Relaxed crystal structures

ZnSiAs2 (C222), relaxed in r2SCAN:
{"group": "C222", "cell": {"a": 5.588, "b": 27.336, "c": 5.614}, "sites": [["Zn", "2a", 0, 0, 0], ["Zn", "4g", 0, 0.6022, 0], ["Zn", "4h", 0, 0.7004, 0.5], ["Si", "2c", 0.5, 0, 0.5], ["Si", "4h", 0, 0.0986, 0.5], ["Si", "4g", 0, 0.1997, 0], ["As", "8l", 0.2568, 0.0503, 0.2558], ["As", "8l", 0.2352, 0.1501, 0.7468], ["As", "4k", 0.25, 0.25, 0.2352]]}
